Relaxed structures: P63/mmc WSe2(0001) on Fm-3m RbCl(100)

12 cells of WSe2(0001) on 5 of RbCl(100), with [11-20] along [001]; the film is strained by −0.7% and −4.4% in the plane and +1.7% along its normal. The learned potential PET-MAD placed the film on the substrate, for up to three pairs of terminations. DFT then relaxed up to 6 Å on each side of the interface, with the rest of the substrate held and the rest of the film rigid, and the same atoms of each slab alone.

The interface (30 Cl, 30 Rb, 96 Se and 48 W atoms), relaxed in r2SCAN+rVV10:
204
Lattice="4.634 4.634 0 -13.902 9.268 0 0 0 57.6" pbc="T T F"
Cl -0.005 0.005 7.139
Rb -2.32 2.321 7.142
Rb 2.314 2.321 7.142
Cl -4.639 4.639 7.139
Cl -0.005 4.639 7.139
Rb -6.954 6.955 7.142
Rb -2.32 6.955 7.142
Cl -9.273 9.273 7.139
Cl -4.639 9.273 7.139
Rb -6.954 11.589 7.142
Rb 0.008 0.008 10.399
Cl -2.314 2.325 10.39
Cl 2.32 2.325 10.39
Rb -4.626 4.642 10.399
Rb 0.008 4.642 10.399
Cl -6.948 6.959 10.39
Cl -2.314 6.959 10.39
Rb -9.26 9.276 10.399
Rb -4.626 9.276 10.399
Cl -6.948 11.592 10.39
Cl 0 0 13.684
Rb -2.317 2.317 13.684
Rb 2.317 2.317 13.684
Cl -4.634 4.634 13.684
Cl 0 4.634 13.684
Rb -6.951 6.951 13.684
Rb -2.317 6.951 13.684
Cl -9.268 9.268 13.684
Cl -4.634 9.268 13.684
Rb -6.951 11.585 13.684
Rb 0 0 16.961
Cl -2.317 2.317 16.961
Cl 2.317 2.317 16.961
Rb -4.634 4.634 16.961
Rb 0 4.634 16.961
Cl -6.951 6.951 16.961
Cl -2.317 6.951 16.961
Rb -9.268 9.268 16.961
Rb -4.634 9.268 16.961
Cl -6.951 11.585 16.961
Rb 2.314 2.313 20.241
Cl -4.636 4.628 20.22
Rb -2.319 6.945 20.21
Rb -6.951 6.95 20.249
Cl -9.268 9.264 20.238
Rb -6.952 11.582 20.225
Rb -2.313 2.309 20.252
Cl 0 4.629 20.272
Cl 4.631 4.629 20.262
Cl -4.634 9.267 20.272
Rb -4.625 4.619 23.424
Cl -2.307 6.934 23.446
Cl -2.305 2.305 23.544
Rb 0.014 4.621 23.531
Cl -6.948 6.951 23.541
Rb -9.273 9.273 23.463
Rb -4.633 9.268 23.531
Cl -11.571 11.569 23.519
Cl -6.957 11.591 23.48
Rb -9.254 13.885 23.514
Se 1.405 3.264 26.949
Se -11.713 9.43 26.941
Se -9.397 11.747 26.94
Se -0.913 0.947 26.955
Se -1.687 4.044 26.974
Se -4.775 4.809 27.004
Se -7.854 5.565 26.99
Se 0.624 6.354 26.974
Se -2.455 7.123 26.997
Se -5.532 7.888 26.99
Se -8.618 8.651 26.969
Se -6.299 10.967 26.967
W -11.194 11.228 28.635
W -8.875 13.543 28.641
W -0.38 2.735 28.654
W -3.468 3.502 28.677
W 1.934 5.048 28.655
W -1.156 5.824 28.686
W -4.238 6.599 28.697
W -7.329 7.363 28.677
W -10.423 8.135 28.654
W -1.931 8.906 28.698
W -5.015 9.683 28.689
W -8.101 10.457 28.653
Se -0.901 0.935 30.344
Se 1.417 3.251 30.346
Se -11.722 9.442 30.339
Se -9.408 11.756 30.339
Se -1.671 4.019 30.37
Se -4.762 4.797 30.385
Se -7.861 5.582 30.387
Se 0.648 6.339 30.37
Se -2.448 7.116 30.398
Se -5.548 7.895 30.387
Se -8.638 8.672 30.357
Se -6.324 10.991 30.365
Se -0.346 2.697 33.613
Se -3.435 3.47 33.613
Se 1.971 5.014 33.613
Se -1.118 5.787 33.613
Se -4.208 6.559 33.613
Se -7.297 7.331 33.613
Se -10.386 8.104 33.613
Se -1.891 8.876 33.613
Se -4.98 9.648 33.613
Se -8.069 10.421 33.613
Se -11.159 11.193 33.613
Se -8.842 13.51 33.613
W -0.871 0.905 35.31
W 1.446 3.222 35.31
W -1.643 3.994 35.31
W -4.732 4.767 35.31
W -7.822 5.539 35.31
W 0.674 6.311 35.31
W -2.415 7.084 35.31
W -5.505 7.856 35.31
W -8.594 8.628 35.31
W -11.683 9.401 35.31
W -6.277 10.945 35.31
W -9.366 11.718 35.31
Se -0.346 2.698 37.007
Se -3.435 3.47 37.007
Se 1.971 5.015 37.007
Se -1.119 5.787 37.007
Se -4.208 6.56 37.007
Se -7.297 7.332 37.007
Se -10.386 8.104 37.007
Se -1.891 8.877 37.007
Se -4.98 9.649 37.007
Se -8.069 10.421 37.007
Se -11.159 11.194 37.007
Se -8.842 13.511 37.007
Se -0.873 0.904 40.261
Se 1.444 3.221 40.261
Se -1.645 3.994 40.261
Se -4.734 4.766 40.261
Se -7.824 5.538 40.261
Se 0.672 6.311 40.261
Se -2.417 7.083 40.261
Se -5.507 7.855 40.261
Se -8.596 8.628 40.261
Se -11.685 9.4 40.261
Se -6.279 10.945 40.261
Se -9.368 11.717 40.261
W -0.349 2.696 41.958
W -3.438 3.469 41.958
W 1.968 5.013 41.958
W -1.121 5.786 41.958
W -4.21 6.558 41.958
W -7.3 7.33 41.958
W -10.389 8.103 41.958
W -1.893 8.875 41.958
W -4.983 9.647 41.958
W -8.072 10.42 41.958
W -11.162 11.192 41.958
W -8.845 13.509 41.958
Se -0.872 0.904 43.655
Se 1.445 3.221 43.655
Se -1.644 3.993 43.655
Se -4.734 4.766 43.655
Se -7.823 5.538 43.655
Se 0.673 6.31 43.655
Se -2.417 7.083 43.655
Se -5.506 7.855 43.655
Se -8.595 8.627 43.655
Se -11.685 9.4 43.655
Se -6.278 10.944 43.655
Se -9.368 11.717 43.655
Se -0.354 2.704 46.99
Se -3.443 3.477 46.99
Se 1.963 5.021 46.99
Se -1.126 5.793 46.99
Se -4.215 6.566 46.99
Se -7.305 7.338 46.99
Se -10.394 8.111 46.99
Se -1.898 8.883 46.99
Se -4.988 9.655 46.99
Se -8.077 10.428 46.99
Se -11.166 11.2 46.99
Se -8.849 13.517 46.99
W -0.879 0.913 48.682
W 1.438 3.23 48.682
W -1.651 4.003 48.682
W -4.74 4.775 48.682
W -7.83 5.547 48.682
W 0.666 6.32 48.682
W -2.423 7.092 48.682
W -5.513 7.864 48.682
W -8.602 8.636 48.682
W -11.691 9.409 48.682
W -6.285 10.954 48.682
W -9.374 11.726 48.682
Se -0.352 2.707 50.38
Se -3.442 3.479 50.38
Se 1.965 5.024 50.38
Se -1.125 5.796 50.38
Se -4.214 6.568 50.38
Se -7.303 7.341 50.38
Se -10.393 8.113 50.38
Se -1.897 8.885 50.38
Se -4.986 9.657 50.38
Se -8.076 10.43 50.38
Se -11.165 11.202 50.38
Se -8.848 13.519 50.38

The strained slab of P63/mmc WSe2(0001) alone (96 Se and 48 W atoms), relaxed in r2SCAN+rVV10:
144
Lattice="4.634 4.634 0 -13.902 9.268 0 0 0 38.4" pbc="T T F"
Se -0.902 0.942 7.473
Se 1.415 3.259 7.473
Se -1.674 4.031 7.473
Se -4.764 4.804 7.473
Se -7.853 5.576 7.473
Se 0.642 6.348 7.473
Se -2.447 7.121 7.473
Se -5.536 7.893 7.473
Se -8.626 8.665 7.473
Se -11.715 9.437 7.473
Se -6.309 10.982 7.473
Se -9.398 11.755 7.473
W -0.377 2.734 9.168
W -3.466 3.506 9.168
W 1.94 5.051 9.168
W -1.149 5.823 9.168
W -4.238 6.595 9.168
W -7.328 7.368 9.168
W -10.417 8.14 9.168
W -1.921 8.912 9.168
W -5.011 9.684 9.168
W -8.1 10.457 9.168
W -11.189 11.229 9.168
W -8.872 13.546 9.168
Se -0.902 0.942 10.866
Se 1.415 3.259 10.866
Se -1.675 4.031 10.866
Se -4.764 4.803 10.866
Se -7.854 5.576 10.866
Se 0.642 6.349 10.866
Se -2.447 7.121 10.866
Se -5.536 7.893 10.866
Se -8.626 8.665 10.866
Se -11.715 9.438 10.866
Se -6.309 10.982 10.866
Se -9.398 11.755 10.866
Se -0.408 2.746 14.179
Se -3.497 3.519 14.179
Se 1.909 5.063 14.179
Se -1.18 5.836 14.179
Se -4.269 6.608 14.179
Se -7.359 7.38 14.179
Se -10.448 8.153 14.179
Se -1.952 8.925 14.179
Se -5.042 9.697 14.179
Se -8.131 10.47 14.179
Se -11.22 11.242 14.179
Se -8.903 13.559 14.179
W -0.932 0.954 15.876
W 1.385 3.271 15.876
W -1.705 4.044 15.876
W -4.794 4.816 15.876
W -7.883 5.588 15.876
W 0.612 6.361 15.876
W -2.477 7.133 15.876
W -5.566 7.905 15.876
W -8.655 8.678 15.876
W -11.745 9.45 15.876
W -6.338 10.995 15.876
W -9.428 11.767 15.876
Se -0.408 2.747 17.572
Se -3.497 3.52 17.572
Se 1.909 5.064 17.572
Se -1.18 5.837 17.572
Se -4.27 6.609 17.572
Se -7.359 7.381 17.572
Se -10.448 8.154 17.572
Se -1.953 8.926 17.572
Se -5.042 9.698 17.572
Se -8.131 10.471 17.572
Se -11.221 11.243 17.572
Se -8.904 13.56 17.572
Se -0.934 0.954 20.826
Se 1.383 3.271 20.826
Se -1.707 4.043 20.826
Se -4.796 4.815 20.826
Se -7.885 5.588 20.826
Se 0.61 6.36 20.826
Se -2.479 7.132 20.826
Se -5.568 7.905 20.826
Se -8.658 8.677 20.826
Se -11.747 9.449 20.826
Se -6.341 10.994 20.826
Se -9.43 11.766 20.826
W -0.411 2.745 22.523
W -3.5 3.518 22.523
W 1.906 5.062 22.523
W -1.183 5.835 22.523
W -4.272 6.607 22.523
W -7.362 7.379 22.523
W -10.451 8.152 22.523
W -1.955 8.924 22.523
W -5.045 9.696 22.523
W -8.134 10.469 22.523
W -11.223 11.241 22.523
W -8.906 13.558 22.523
Se -0.934 0.953 24.22
Se 1.383 3.27 24.22
Se -1.706 4.043 24.22
Se -4.795 4.815 24.22
Se -7.885 5.587 24.22
Se 0.611 6.36 24.22
Se -2.478 7.132 24.22
Se -5.568 7.904 24.22
Se -8.657 8.677 24.22
Se -11.746 9.449 24.22
Se -6.34 10.994 24.22
Se -9.43 11.766 24.22
Se -0.415 2.753 27.555
Se -3.505 3.526 27.555
Se 1.901 5.07 27.555
Se -1.188 5.843 27.555
Se -4.277 6.615 27.555
Se -7.367 7.387 27.555
Se -10.456 8.16 27.555
Se -1.96 8.932 27.555
Se -5.05 9.704 27.555
Se -8.139 10.477 27.555
Se -11.228 11.249 27.555
Se -8.911 13.566 27.555
W -0.94 0.962 29.248
W 1.377 3.279 29.248
W -1.713 4.052 29.248
W -4.802 4.824 29.248
W -7.891 5.596 29.248
W 0.604 6.369 29.248
W -2.485 7.141 29.248
W -5.574 7.913 29.248
W -8.664 8.686 29.248
W -11.753 9.458 29.248
W -6.347 11.003 29.248
W -9.436 11.775 29.248
Se -0.414 2.756 30.945
Se -3.503 3.528 30.945
Se 1.903 5.073 30.945
Se -1.186 5.845 30.945
Se -4.276 6.617 30.945
Se -7.365 7.39 30.945
Se -10.454 8.162 30.945
Se -1.959 8.934 30.945
Se -5.048 9.707 30.945
Se -8.137 10.479 30.945
Se -11.227 11.251 30.945
Se -8.91 13.568 30.945
